Relaxed point defects in HgGa4As4S (R3m)

Each is one defect in a periodic cell, named by the atoms that it adds and removes. Nearby atoms may have rearranged, and its site needn't be the most stable one. Unless it was free, the lattice is the bulk crystal's, which may come from another functional.

One S vacancy (As28Ga28Hg7S6, charge +2), relaxed in r2SCAN:
69
Lattice="-8.047 -6.9689 0 2.0118 -10.4534 0 0 -2.323 16.612" pbc="T T T"
Hg -1.959 -10.453 0.049
Hg -4.038 -6.985 0.022
Hg -2.017 -3.476 0.053
Hg -0.024 -0.043 0.05
Hg -3.708 -14.135 0.154
Hg -6.012 -10.083 0.161
Hg -0.334 -7.135 0.161
As -6.047 -17.434 2.586
As -4.037 -13.933 2.635
As -6.046 -10.451 2.641
As -2.011 -10.434 2.583
As -4.037 -6.971 2.581
As -0.01 -6.963 2.639
As -2.042 -3.48 2.59
Ga -6.036 -15.133 3.379
Ga -3.996 -11.602 3.375
Ga -0.005 -11.617 3.383
Ga -6.032 -8.121 3.415
Ga -2.025 -8.132 3.414
Ga -4.019 -4.667 3.409
Ga -0.03 -4.635 3.381
As -6.044 -15.099 5.831
As -4.029 -11.608 5.826
As -0.01 -11.61 5.828
As -0.012 -4.641 5.829
As -6.046 -8.121 5.854
As -2.029 -8.127 5.854
As -4.029 -4.647 5.851
Ga -4.021 -16.26 6.637
Ga -6.032 -12.777 6.61
Ga -2.008 -12.778 6.62
Ga -4.027 -9.297 6.635
Ga 0.001 -9.296 6.623
Ga -2.005 -5.81 6.633
Ga -0.005 -2.323 6.623
As -4.026 -16.258 9.087
As -6.041 -12.769 9.07
As -2.005 -12.772 9.075
As -4.027 -9.288 9.083
As -0.004 -9.29 9.078
As -2.023 -5.796 9.084
As -0.007 -2.335 9.075
Ga -6.03 -17.441 9.844
Ga -4.011 -13.932 9.843
Ga 0.001 -6.968 9.845
Ga -6.025 -10.452 9.865
Ga -2.008 -10.457 9.864
Ga -4.014 -6.974 9.869
Ga -2.006 -3.489 9.891
As -6.036 -17.467 12.332
As -3.982 -13.915 12.332
As -2.026 -10.471 12.325
As -6.04 -10.432 12.327
As -3.998 -6.977 12.33
As -0.038 -6.945 12.335
As -2.014 -3.486 12.355
Ga -6.024 -15.105 12.678
Ga -1.982 -15.139 13.131
Ga -4.044 -11.596 13.125
Ga -0.025 -11.621 13.127
Ga -2.005 -8.181 13.125
Ga -5.985 -8.122 13.126
Ga 0.029 -4.624 13.126
S -2.034 -15.076 15.42
S -4.004 -11.649 15.414
S 0.039 -11.586 15.416
S -6.075 -8.129 15.415
S -2.014 -8.113 15.415
S 0.001 -4.692 15.416

One S vacancy (As28Ga28Hg7S6, charge -2), loosely relaxed in r2SCAN:
69
Lattice="-8.047 -6.9689 0 2.0118 -10.4534 0 0 -2.323 16.612" pbc="T T T"
Hg -6.022 -17.351 0.012
Hg -1.932 -10.297 0.005
Hg -4.189 -7.2 0.028
Hg -2.185 -3.517 0.007
As -4.099 -13.892 2.214
As -6.057 -10.422 2.548
As -0.04 -6.977 2.543
As -6.044 -17.387 2.58
As -2.048 -10.441 2.574
As -4.05 -6.964 2.579
As -2.026 -3.485 2.571
Ga -4.124 -4.583 3.234
Ga -6.007 -15.024 3.291
Ga -4.075 -11.679 3.285
Ga -0.001 -11.603 3.331
Ga -6.045 -8.142 3.371
Ga -2.006 -8.123 3.375
Ga 0.026 -4.676 3.368
As -6.018 -15.088 5.795
As -4.022 -11.63 5.794
As 0.012 -11.603 5.815
As -6.034 -8.129 5.842
As -0.006 -4.652 5.841
As -4.032 -4.644 5.77
As -2.021 -8.131 5.851
Ga -4.005 -16.258 6.63
Ga -1.992 -12.786 6.608
Ga -4.014 -9.319 6.642
Ga 0.027 -9.28 6.635
Ga 0.015 -2.337 6.64
Ga -6.021 -12.788 6.65
Ga -2.003 -5.812 6.66
As -3.988 -16.271 9.089
As -6.007 -12.796 9.121
As -1.968 -12.79 9.074
As -4 -9.316 9.115
As 0.035 -9.303 9.116
As 0.034 -2.344 9.098
As -1.966 -5.831 9.153
Ga -5.986 -17.455 9.91
Ga -3.962 -13.953 9.896
Ga -5.996 -10.48 9.942
Ga -1.971 -10.486 9.934
Ga -3.985 -6.989 9.935
Ga -1.967 -3.499 9.933
Ga 0.079 -7.015 10.034
As -5.976 -17.483 12.345
As -3.932 -13.949 12.326
As -5.983 -10.494 12.397
As -1.976 -10.486 12.401
As -3.974 -6.984 12.389
As -1.946 -3.494 12.392
As 0.138 -7.057 12.54
Ga -1.933 -15.099 13.191
Ga -3.974 -11.673 13.221
Ga 0.07 -11.621 13.224
Ga -5.981 -8.186 13.204
Ga -1.965 -8.161 13.227
Ga 0.058 -4.688 13.221
Ga -5.762 -15.243 13.356
S -2.079 -15 15.46
S -4.228 -11.828 15.491
S 0.048 -11.344 15.498
S -2.159 -8.21 15.492
S -6.016 -8.034 15.473
S -0.089 -4.586 15.483
Hg -4.763 -15.807 15.722
Hg 0.246 -8.721 16.532
Hg -6.422 -13.319 16.565

One S vacancy (As28Ga28Hg7S6, charge +1, atomic moments summing to 0.5 μB), relaxed in r2SCAN:
69
Lattice="-8.047 -6.9689 0 2.0118 -10.4534 0 0 -2.323 16.612" pbc="T T T"
Hg -1.978 -10.451 0.03
Hg -4.024 -6.962 0.004
Hg -2.021 -3.48 0.031
Hg -0.016 -0.043 0.036
Hg -3.82 -14.074 0.066
Hg -6.01 -10.15 0.105
Hg -0.239 -7.118 0.093
As -6.049 -17.427 2.575
As -4.055 -13.915 2.582
As -6.049 -10.45 2.605
As -2.012 -10.435 2.567
As -4.043 -6.963 2.558
As -0.006 -6.956 2.597
As -2.042 -3.477 2.569
Ga -6.036 -15.117 3.364
Ga -4.004 -11.596 3.364
Ga -0.004 -11.618 3.375
Ga -6.035 -8.122 3.39
Ga -2.024 -8.125 3.372
Ga -4.035 -4.652 3.365
Ga -0.027 -4.634 3.366
As -6.045 -15.097 5.817
As -4.028 -11.611 5.817
As -0.014 -11.61 5.824
As -6.047 -8.123 5.837
As -2.022 -8.124 5.822
As -4.036 -4.641 5.82
As -0.014 -4.641 5.818
Ga -4.021 -16.26 6.634
Ga -6.034 -12.777 6.615
Ga -2.012 -12.781 6.636
Ga -4.023 -9.295 6.625
Ga 0 -9.294 6.626
Ga -2.011 -5.81 6.63
Ga -0.005 -2.322 6.631
As -4.025 -16.255 9.084
As -6.039 -12.774 9.072
As -2.018 -12.781 9.089
As -4.026 -9.287 9.076
As -0.005 -9.288 9.08
As -2.01 -5.806 9.086
As -0.003 -2.313 9.084
Ga -6.028 -17.412 9.89
Ga -4.027 -13.944 9.899
Ga -6.029 -10.455 9.873
Ga -2.007 -10.46 9.877
Ga -4.014 -6.971 9.881
Ga 0.019 -6.979 9.893
Ga -2.001 -3.491 9.882
As -6.032 -10.459 12.334
As -2.009 -10.466 12.337
As -4.017 -6.977 12.342
As -2.008 -3.495 12.344
As -6.03 -17.406 12.354
As -4.041 -13.955 12.363
As 0.023 -6.99 12.361
Ga -2.007 -15.108 13.109
Ga -4.015 -11.636 13.105
Ga 0.025 -11.624 13.1
Ga -6.029 -8.14 13.106
Ga -1.99 -8.147 13.108
Ga 0.017 -4.671 13.105
Ga -6.019 -15.118 13.295
S -2.031 -15.076 15.412
S -4.005 -11.633 15.411
S 0.038 -11.608 15.405
S -6.07 -8.138 15.409
S -1.997 -8.119 15.412
S 0 -4.691 15.41

One S vacancy (As28Ga28Hg7S6, charge -1, atomic moments summing to 0.6 μB), loosely relaxed in r2SCAN:
69
Lattice="-8.047 -6.9689 0 2.0118 -10.4534 0 0 -2.323 16.612" pbc="T T T"
Hg -1.963 -10.329 0.002
Hg -4.133 -7.089 0.006
Hg -7.996 -6.97 0.013
Hg -2.199 -3.494 0.016
As -4.082 -13.9 2.232
As -6.05 -17.398 2.576
As -6.06 -10.449 2.569
As -2.048 -10.444 2.568
As -4.051 -6.954 2.566
As -0.012 -6.964 2.577
As -2.036 -3.481 2.578
Ga -5.972 -15.042 3.305
Ga -4.054 -11.691 3.299
Ga -0.008 -11.605 3.344
Ga -4.12 -4.589 3.263
Ga -6.047 -8.134 3.353
Ga -2.021 -8.126 3.353
Ga 0.002 -4.659 3.39
As -6.019 -15.092 5.796
As -4.02 -11.632 5.795
As 0.006 -11.605 5.821
As -6.037 -8.135 5.83
As -2.014 -8.123 5.83
As -4.034 -4.643 5.782
As -0.009 -4.649 5.851
Ga -4.006 -16.263 6.626
Ga -6.018 -12.788 6.643
Ga -1.995 -12.789 6.619
Ga -4.011 -9.316 6.62
Ga 0.024 -9.282 6.626
Ga 0.009 -2.329 6.644
Ga -2.009 -5.812 6.655
As -3.992 -16.268 9.089
As -6.009 -12.786 9.11
As -1.976 -12.791 9.085
As -3.998 -9.307 9.095
As 0.026 -9.305 9.104
As -1.979 -5.826 9.143
As 0.025 -2.333 9.106
Ga -5.993 -17.438 9.91
Ga -3.979 -13.951 9.901
Ga -5.997 -10.467 9.924
Ga -1.978 -10.482 9.924
Ga -3.99 -6.99 9.929
Ga -1.973 -3.501 9.936
Ga 0.071 -7.009 9.979
As -3.953 -13.943 12.348
As -5.987 -17.467 12.36
As -5.994 -10.48 12.385
As -1.977 -10.482 12.394
As -3.975 -6.984 12.39
As -1.955 -3.502 12.403
As 0.112 -7.038 12.479
Ga -1.952 -15.103 13.192
Ga -3.985 -11.652 13.207
Ga 0.06 -11.628 13.215
Ga -5.986 -8.172 13.195
Ga -1.956 -8.159 13.206
Ga 0.059 -4.693 13.204
Ga -5.833 -15.203 13.322
S -2.154 -15.039 15.464
S -4.199 -11.749 15.487
S 0.059 -11.436 15.498
S -2.028 -8.187 15.49
S -6.048 -7.981 15.468
S -0.032 -4.679 15.484
Hg -4.834 -15.785 15.836
Hg -6.292 -13.277 16.592
Hg 0.278 -8.892 16.592

One As vacancy (As27Ga28Hg7S7, charge +3), relaxed in r2SCAN:
69
Lattice="-8.047 -6.9689 0 2.0118 -10.4534 0 0 -2.323 16.612" pbc="T T T"
Hg -1.992 -10.586 0
As -3.985 -13.948 2.516
As -6.075 -10.486 2.529
As -2.067 -10.428 2.539
As -3.967 -6.942 2.538
As -0.022 -6.948 2.524
As -2.019 -3.514 2.521
Ga -4.053 -11.636 3.391
Ga -1.971 -8.132 3.426
Ga -4.014 -4.656 3.418
Ga -0.024 -4.632 3.427
Ga -6.024 -14.613 3.55
Ga -5.612 -8.366 3.548
Ga -0.433 -11.858 3.555
As -4.035 -11.614 5.84
As -0.01 -4.662 5.848
As -4.016 -4.631 5.845
As -6.043 -15.103 5.884
As 0.005 -11.602 5.883
As -6.067 -8.113 5.881
As -2.033 -8.115 5.854
Ga -3.986 -16.236 6.665
Ga -6.028 -12.756 6.69
Ga -2.029 -12.783 6.683
Ga -4.016 -9.308 6.677
Ga -0.033 -9.269 6.668
Ga -2.01 -5.804 6.673
Ga -0.001 -2.37 6.667
As -4.031 -16.259 9.102
As -6.039 -12.772 9.122
As -2.016 -12.775 9.115
As -4.037 -9.289 9.11
As -0.002 -9.293 9.101
As -2.013 -5.799 9.106
As -0.003 -2.316 9.106
Ga -6.029 -17.427 9.908
Ga -4.017 -13.944 9.901
Ga -6.036 -10.454 9.915
Ga -2.01 -10.453 9.885
Ga -4.012 -6.966 9.884
Ga 0.003 -6.978 9.887
Ga -1.999 -3.487 9.908
As -4.02 -13.94 12.348
As -2.032 -10.444 12.336
As -3.997 -6.955 12.333
As 0.008 -6.997 12.336
As -6.028 -17.431 12.368
As -6.038 -10.453 12.37
As -2.003 -3.483 12.364
Ga -6.011 -15.113 13.113
Ga -1.997 -15.097 13.112
Ga -4.016 -11.629 13.112
Ga -0.021 -11.602 13.104
Ga -5.98 -8.119 13.106
Ga -1.997 -8.136 13.125
Ga 0.013 -4.698 13.101
S -6.035 -15.058 15.417
S -2.032 -15.141 15.415
S -3.959 -11.643 15.418
S -0.083 -11.553 15.436
S -5.913 -8.094 15.433
S -2.006 -8.147 15.426
S 0 -4.78 15.429
Hg 0.015 -2.343 15.69
Hg -4.101 -16.219 16.583
Hg -5.912 -12.737 16.602
Hg -3.938 -9.398 16.607
Hg 0.049 -9.208 16.586
Hg -2.097 -5.856 16.581

One As vacancy (As27Ga28Hg7S7, charge -3), loosely relaxed in r2SCAN:
69
Lattice="-8.047 -6.9689 0 2.0118 -10.4534 0 0 -2.323 16.612" pbc="T T T"
Hg -6.119 -10.483 0.035
Hg -1.918 -3.467 0.034
Hg -4.015 -14.093 0.07
Hg 0.023 -7.134 0.091
Hg -0.025 -0.316 0.866
As -2.119 -10.447 2.536
As -3.967 -6.832 2.543
As -4.239 -14.11 2.621
As -6.092 -10.233 2.583
As 0.162 -7.08 2.637
As -1.946 -3.223 2.584
Ga 0.214 -11.101 3.175
Ga -6.271 -7.614 3.212
Ga -4.173 -11.644 3.291
Ga -1.993 -8.085 3.27
Ga 0.008 -4.625 3.278
Ga -4 -4.482 3.286
Ga -6.056 -16.004 3.421
As 0.016 -11.573 5.73
As -6.032 -15.129 5.83
As -4.03 -11.611 5.781
As -6.017 -8.095 5.759
As -1.996 -8.123 5.783
As -4.021 -4.621 5.793
As 0.008 -4.629 5.784
Ga -4.008 -16.265 6.645
Ga -6.025 -12.794 6.583
Ga -1.972 -12.754 6.571
Ga -4.015 -9.273 6.575
Ga 0.022 -9.306 6.643
Ga -1.996 -5.801 6.583
Ga 0.021 -2.282 6.569
As -3.999 -16.264 9.107
As -6.03 -12.783 9.057
As -2.009 -12.77 9.055
As -4.007 -9.294 9.059
As -0.002 -9.301 9.097
As -2.009 -5.807 9.06
As 0.008 -2.316 9.05
Ga -6.016 -17.432 9.908
Ga -4.003 -13.94 9.896
Ga -6.013 -10.458 9.866
Ga -2 -10.465 9.912
Ga -3.992 -6.987 9.914
Ga 0.014 -6.981 9.873
Ga -1.999 -3.487 9.876
As -6.037 -10.468 12.318
As 0.013 -6.996 12.318
As -2.016 -3.498 12.331
As -6.025 -17.437 12.36
As -4.018 -13.944 12.353
As -2.015 -10.465 12.364
As -4.004 -6.988 12.369
Ga 0.01 -4.688 13.125
Ga -6.017 -15.118 13.174
Ga -2 -15.121 13.178
Ga -4.024 -11.626 13.17
Ga 0.008 -11.634 13.183
Ga -6.013 -8.162 13.187
Ga -1.976 -8.146 13.178
S -6.029 -15.119 15.438
S -2.044 -15.139 15.448
S 0.099 -11.713 15.429
S -4.042 -11.6 15.432
S -6.172 -8.24 15.43
S -1.958 -8.143 15.448
S 0.008 -4.622 15.359
Hg -1.962 -12.724 16.595
Hg -4.09 -9.203 16.604

One As vacancy (As27Ga28Hg7S7, charge +1), loosely relaxed in r2SCAN:
69
Lattice="-8.047 -6.9689 0 2.0118 -10.4534 0 0 -2.323 16.612" pbc="T T T"
As -3.998 -13.972 2.394
As -6.079 -10.493 2.406
As -2.057 -10.469 2.432
As -0.012 -6.955 2.431
As -3.96 -6.919 2.42
As -2.004 -3.522 2.411
Hg -6.079 -17.387 2.461
Ga -4.077 -11.651 3.289
Ga -1.98 -8.155 3.324
Ga -4.021 -4.642 3.338
Ga -0.015 -4.621 3.345
Ga -6.024 -14.732 3.424
Ga -0.321 -11.816 3.426
Ga -5.681 -8.317 3.423
As -6.038 -15.09 5.814
As -4.043 -11.623 5.759
As -0.001 -11.607 5.812
As -6.054 -8.125 5.807
As -2.027 -8.122 5.777
As -0.012 -4.668 5.787
As -4.015 -4.633 5.786
Ga -3.995 -16.245 6.611
Ga -6.032 -12.755 6.644
Ga -2.035 -12.783 6.623
Ga -3.999 -9.317 6.613
Ga -0.019 -9.271 6.616
Ga -2.013 -5.818 6.63
Ga -0.002 -2.363 6.612
As -4.026 -16.26 9.06
As -6.039 -12.768 9.085
As -2.012 -12.767 9.068
As -4.027 -9.292 9.067
As -0.005 -9.282 9.068
As -2.024 -5.809 9.078
As -0.001 -2.317 9.061
Ga -6.031 -17.424 9.887
Ga -4.014 -13.941 9.88
Ga -6.029 -10.45 9.896
Ga -1.998 -10.456 9.901
Ga -4.026 -6.978 9.902
Ga 0.003 -6.965 9.898
Ga -2.001 -3.491 9.888
As -6.032 -17.428 12.339
As -4.02 -13.939 12.328
As -6.034 -10.458 12.342
As 0.006 -6.959 12.349
As -2.006 -3.491 12.339
As -1.991 -10.455 12.359
As -4.032 -6.983 12.359
Ga -6.022 -15.11 13.119
Ga -1.998 -15.111 13.122
Ga -4.005 -11.62 13.123
Ga -1.992 -8.132 13.131
Ga 0.026 -11.635 13.184
Ga -6.034 -8.15 13.183
Ga 0.015 -4.65 13.182
S -6.042 -15.061 15.411
S -2.037 -15.141 15.415
S -3.961 -11.606 15.419
S -6.275 -8.297 15.444
S -1.979 -8.135 15.43
S 0.013 -4.37 15.441
S 0.245 -11.771 15.453
Hg -4.061 -16.434 16.388
Hg -6.12 -12.668 16.404
Hg -1.858 -12.747 16.442
Hg 0.037 -9.476 16.441
Hg -4.138 -9.187 16.426
Hg -1.855 -5.73 16.404

One As vacancy (As27Ga28Hg7S7, charge -1), loosely relaxed in r2SCAN:
69
Lattice="-8.047 -6.9689 0 2.0118 -10.4534 0 0 -2.323 16.612" pbc="T T T"
Hg -3.992 -14.052 0.004
Hg -1.903 -3.418 0.025
Hg -7.375 -7.366 1.204
As -5.996 -10.536 2.468
As -2.089 -10.507 2.534
As -0.045 -6.963 2.513
As -3.906 -6.836 2.469
As -4.218 -14.193 2.56
As -1.944 -3.178 2.581
Ga -5.818 -8.19 3.195
Ga -6.387 -15.53 3.348
Ga -4.088 -11.816 3.319
Ga 0.181 -11.092 3.346
Ga -2.035 -8.15 3.301
Ga -0.034 -4.582 3.303
Ga -3.993 -4.508 3.313
As -6.094 -8.086 5.682
As -6.099 -15.112 5.804
As -4.063 -11.633 5.782
As -0.019 -11.559 5.806
As -2.035 -8.122 5.787
As -4.04 -4.612 5.789
As -0.03 -4.634 5.777
Ga -4.054 -9.285 6.546
Ga -4.048 -16.238 6.584
Ga -6.069 -12.781 6.602
Ga -2.018 -12.754 6.607
Ga -2.029 -5.803 6.603
Ga -0.025 -2.306 6.585
Ga -0.025 -9.284 6.696
As -4.048 -9.284 9.032
As -4.041 -16.26 9.056
As -6.054 -12.77 9.068
As -2.022 -12.757 9.073
As -0.024 -9.265 9.134
As -2.034 -5.796 9.073
As -0.015 -2.307 9.056
Ga -6.041 -17.423 9.908
Ga -4.024 -13.937 9.88
Ga -6.041 -10.447 9.877
Ga -2.024 -10.447 9.911
Ga -4.034 -6.975 9.889
Ga -0.007 -6.939 9.92
Ga -2.016 -3.48 9.899
As -4.029 -13.932 12.339
As -6.041 -10.451 12.335
As -6.044 -17.427 12.36
As -2.02 -10.448 12.375
As -4.036 -6.977 12.352
As -0.003 -6.939 12.371
As -2.024 -3.481 12.36
Ga -6.029 -15.106 13.142
Ga -2.015 -15.114 13.157
Ga -4.025 -11.615 13.162
Ga 0.003 -11.624 13.21
Ga -6.036 -8.149 13.188
Ga -1.999 -8.119 13.156
Ga 0.008 -4.626 13.202
S -6.033 -15.142 15.416
S -2.034 -15.138 15.439
S -3.988 -11.613 15.441
S -1.949 -8.081 15.437
S 0.18 -11.763 15.471
S -6.166 -8.231 15.455
S 0.025 -4.483 15.472
Hg -6.087 -12.809 16.497
Hg -4.04 -9.208 16.502
Hg -1.892 -12.749 16.592
Hg 0.006 -9.487 16.57

One As vacancy (As27Ga28Hg7S7, charge +2, atomic moments summing to 0.4 μB), relaxed in r2SCAN:
69
Lattice="-8.047 -6.9689 0 2.0118 -10.4534 0 0 -2.323 16.612" pbc="T T T"
Hg -2.014 -10.557 0.021
Hg -5.925 -10.446 0.049
Hg 0.06 -6.879 0.014
Hg -3.921 -7.057 0.053
As -3.984 -13.952 2.536
As -1.976 -3.527 2.536
As -2.047 -10.451 2.562
As -6.064 -10.421 2.577
As -0.005 -6.987 2.554
As -4.019 -6.947 2.58
Ga -4.073 -11.621 3.393
Ga -6.062 -8.081 3.385
Ga -2.015 -8.135 3.409
Ga -3.99 -4.653 3.403
Ga 0.037 -4.654 3.41
Ga -6.001 -14.772 3.518
Ga -0.304 -11.819 3.526
As -4.034 -11.614 5.838
As -6.054 -8.115 5.832
As -2.031 -8.12 5.847
As -0.005 -4.653 5.845
As -4.022 -4.633 5.842
As -6.035 -15.113 5.889
As 0.015 -11.608 5.889
Ga -4.03 -9.296 6.64
Ga -3.991 -16.27 6.664
Ga -6.031 -12.762 6.669
Ga -2.026 -12.783 6.668
Ga -0.025 -9.275 6.663
Ga -2.007 -5.805 6.659
Ga 0.032 -2.344 6.663
As -4.026 -16.258 9.104
As -6.035 -12.775 9.11
As -2.01 -12.776 9.109
As -4.033 -9.289 9.09
As 0.001 -9.296 9.101
As -2.013 -5.801 9.098
As 0.005 -2.325 9.105
Ga -6.024 -17.433 9.905
Ga -4.012 -13.943 9.898
Ga -6.022 -10.458 9.912
Ga -2.011 -10.453 9.881
Ga -4.01 -6.971 9.881
Ga 0.006 -6.978 9.879
Ga -1.995 -3.49 9.905
As -4.016 -13.943 12.347
As -2.024 -10.45 12.334
As -3.992 -6.96 12.331
As 0.01 -6.996 12.327
As -6.025 -17.434 12.364
As -6.029 -10.46 12.368
As -2.002 -3.485 12.363
Ga -6.011 -15.114 13.116
Ga -1.993 -15.103 13.121
Ga -4.007 -11.634 13.13
Ga -0.013 -11.607 13.118
Ga -5.979 -8.125 13.108
Ga -1.99 -8.142 13.128
Ga 0.016 -4.696 13.106
S -6.025 -15.066 15.414
S -2.025 -15.133 15.42
S -3.981 -11.632 15.429
S -0.071 -11.559 15.442
S -1.995 -8.154 15.424
S -5.907 -8.099 15.426
S 0.007 -4.789 15.425
Hg 0.027 -2.356 15.735
Hg -4.086 -16.229 16.608
Hg -2.097 -5.866 16.605

One As vacancy (As27Ga28Hg7S7, charge -2, atomic moments summing to 0.6 μB), loosely relaxed in r2SCAN:
69
Lattice="-8.047 -6.9689 0 2.0118 -10.4534 0 0 -2.323 16.612" pbc="T T T"
Hg -4.007 -14.079 0.018
Hg -1.894 -3.417 0.026
Hg -7.741 -7.337 1.132
As -2.085 -10.495 2.536
As -6.006 -10.418 2.519
As -3.938 -6.851 2.499
As -4.217 -14.178 2.577
As 0.02 -6.997 2.553
As -1.935 -3.198 2.581
Ga -6.051 -7.971 3.168
Ga -4.111 -11.769 3.294
Ga 0.223 -11.081 3.277
Ga -2.03 -8.134 3.286
Ga 0.001 -4.593 3.287
Ga -3.987 -4.514 3.298
Ga -6.307 -15.63 3.385
As -6.054 -8.098 5.712
As -6.076 -15.109 5.833
As -4.047 -11.626 5.771
As 0.002 -11.567 5.771
As -2.018 -8.124 5.782
As -4.033 -4.617 5.79
As -0.013 -4.631 5.777
Ga -4.033 -16.259 6.601
Ga -6.049 -12.775 6.601
Ga -2.002 -12.752 6.592
Ga -4.036 -9.284 6.559
Ga -2.014 -5.804 6.595
Ga 0.002 -2.296 6.579
Ga -0.01 -9.298 6.677
As -4.028 -9.287 9.049
As -4.029 -16.26 9.071
As -6.045 -12.77 9.068
As -2.018 -12.761 9.066
As -0.016 -9.281 9.12
As -2.02 -5.801 9.068
As -0.008 -2.312 9.053
Ga -6.033 -17.428 9.908
Ga -4.017 -13.939 9.885
Ga -2.014 -10.454 9.919
Ga -6.028 -10.446 9.877
Ga -4.019 -6.976 9.895
Ga 0.005 -6.96 9.903
Ga -2.013 -3.482 9.89
As -4.023 -13.937 12.344
As -6.038 -10.458 12.329
As 0.003 -6.976 12.347
As -2.02 -3.492 12.348
As -6.035 -17.434 12.361
As -2.014 -10.459 12.378
As -4.022 -6.982 12.354
Ga -6.021 -15.114 13.155
Ga -2.008 -15.12 13.167
Ga -4.024 -11.621 13.169
Ga 0.01 -11.633 13.21
Ga -6.022 -8.153 13.189
Ga -1.993 -8.133 13.171
Ga 0.011 -4.665 13.16
S -6.028 -15.122 15.425
S -2.04 -15.14 15.444
S -4.002 -11.605 15.44
S -6.167 -8.244 15.44
S -1.946 -8.1 15.446
S 0.022 -4.528 15.409
S 0.162 -11.753 15.464
Hg -4.058 -9.194 16.548
Hg -6.105 -12.786 16.563
Hg -1.916 -12.738 16.594
Hg 0.025 -9.475 16.609

One Hg vacancy (As28Ga28Hg6S7, charge -2), relaxed in r2SCAN:
69
Lattice="-8.047 -6.9689 0 2.0118 -10.4534 0 0 -2.323 16.612" pbc="T T T"
As -6.049 -17.42 2.253
As -6.042 -10.43 2.55
As -4.05 -13.954 2.557
As -1.999 -10.466 2.555
As -4.05 -6.971 2.553
As 0.003 -6.984 2.553
As -2.009 -3.474 2.558
Ga -6.032 -15.233 3.303
Ga -4.023 -11.624 3.311
Ga 0.115 -11.568 3.306
Ga -6.142 -8.071 3.3
Ga -2.015 -8.139 3.324
Ga 0.013 -4.66 3.325
Ga -4.014 -4.65 3.329
As -6.044 -15.106 5.794
As -4.029 -11.615 5.797
As 0.004 -11.606 5.796
As -6.051 -8.12 5.793
As -2.019 -8.13 5.81
As -4.029 -4.641 5.813
As -0.003 -4.645 5.811
Ga -4.023 -16.264 6.625
Ga -6.028 -12.79 6.612
Ga -1.998 -12.772 6.612
Ga -4.03 -9.293 6.612
Ga 0.009 -9.297 6.629
Ga -2.005 -5.814 6.624
Ga 0.005 -2.319 6.627
As -4.023 -16.259 9.093
As -6.039 -12.773 9.084
As -2.014 -12.773 9.083
As -4.028 -9.288 9.085
As -0.002 -9.285 9.096
As -2.018 -5.806 9.092
As -0.003 -2.32 9.094
Ga -6.026 -17.424 9.926
Ga -4.015 -13.939 9.916
Ga -6.025 -10.457 9.922
Ga -2.004 -10.456 9.92
Ga -4.016 -6.977 9.93
Ga 0.008 -6.968 9.924
Ga -2.007 -3.49 9.922
As -6.035 -17.428 12.378
As -4.025 -13.932 12.373
As -6.04 -10.451 12.375
As -2.008 -10.455 12.378
As -4.022 -6.972 12.389
As 0.004 -6.965 12.381
As -2.01 -3.484 12.375
Ga -6.024 -15.112 13.193
Ga -1.998 -15.102 13.194
Ga -4.017 -11.611 13.196
Ga 0.005 -11.619 13.235
Ga -6.021 -8.135 13.237
Ga -1.995 -8.137 13.198
Ga 0.009 -4.658 13.235
S -6.043 -15.073 15.465
S -2.039 -15.121 15.468
S 0.19 -11.733 15.473
S -3.993 -11.61 15.469
S -6.237 -8.251 15.472
S -2.007 -8.121 15.475
S 0.003 -4.418 15.47
Hg -4.042 -16.429 16.6
Hg -6.157 -12.692 16.59
Hg -1.872 -12.716 16.599
Hg -0.001 -9.457 16.593
Hg -4.162 -9.206 16.597
Hg -1.872 -5.717 16.599

One Ga vacancy (As28Ga27Hg7S7, charge -3), relaxed in r2SCAN:
69
Lattice="-8.047 -6.9689 0 2.0118 -10.4534 0 0 -2.323 16.612" pbc="T T T"
As -6.048 -17.411 2.521
As -4.027 -13.938 2.54
As -2.029 -10.451 2.528
As -6.049 -10.44 2.536
As -4.034 -6.96 2.523
As -0.019 -6.968 2.535
As -2.014 -3.474 2.525
Ga 0.002 -11.611 3.346
Ga -6.036 -8.124 3.342
Ga -2.018 -8.137 3.345
Ga -4.01 -4.646 3.344
Ga -6.036 -15.098 3.352
Ga -4.032 -11.621 3.353
Ga 0.005 -4.652 3.351
As -6.044 -15.093 5.821
As -4.035 -11.61 5.823
As -0.007 -11.602 5.816
As -6.045 -8.118 5.815
As -2.02 -8.125 5.816
As -4.036 -4.641 5.815
As -0.005 -4.64 5.82
Ga -4.023 -16.259 6.679
Ga -6.034 -12.779 6.68
Ga -2.009 -12.776 6.66
Ga -4.022 -9.289 6.662
Ga 0.004 -9.288 6.677
Ga -2.008 -5.805 6.659
Ga 0.004 -2.321 6.661
As -4.054 -16.244 9.125
As -6.037 -12.793 9.126
As -2.018 -12.768 9.102
As -4.032 -9.284 9.109
As 0.007 -9.274 9.122
As -2.023 -5.806 9.101
As -0.003 -2.318 9.102
Ga -6.035 -10.473 9.939
Ga -1.994 -10.449 9.941
Ga -4.04 -6.955 9.942
Ga -2.006 -3.487 9.935
Ga -6.036 -17.444 10.039
Ga -3.999 -13.929 10.044
Ga -0.011 -6.956 10.035
As -6.036 -17.179 12.447
As -6.018 -10.479 12.385
As -1.997 -10.422 12.387
As 0.186 -7.086 12.446
As -4.063 -6.952 12.389
As -2.003 -3.482 12.381
As -4.221 -14.048 12.455
Ga -2.085 -15.025 13.08
Ga -3.966 -11.721 13.072
Ga 0.117 -11.576 13.066
Ga -6.146 -8.118 13.067
Ga -1.947 -8.044 13.072
Ga 0.002 -4.755 13.074
S -6.027 -15.11 15.267
S -2.017 -15.113 15.415
S -4.049 -11.619 15.409
S -0.012 -11.597 15.406
S -6.028 -8.108 15.405
S -1.994 -8.144 15.409
S 0.03 -4.646 15.411
Hg -8.045 -9.282 16.544
Hg -4.019 -9.297 16.549
Hg -1.99 -5.816 16.549
Hg -4.185 -16.166 16.578
Hg -6.032 -12.995 16.576
Hg -2.022 -12.781 16.552
Hg 0.179 -9.203 16.573
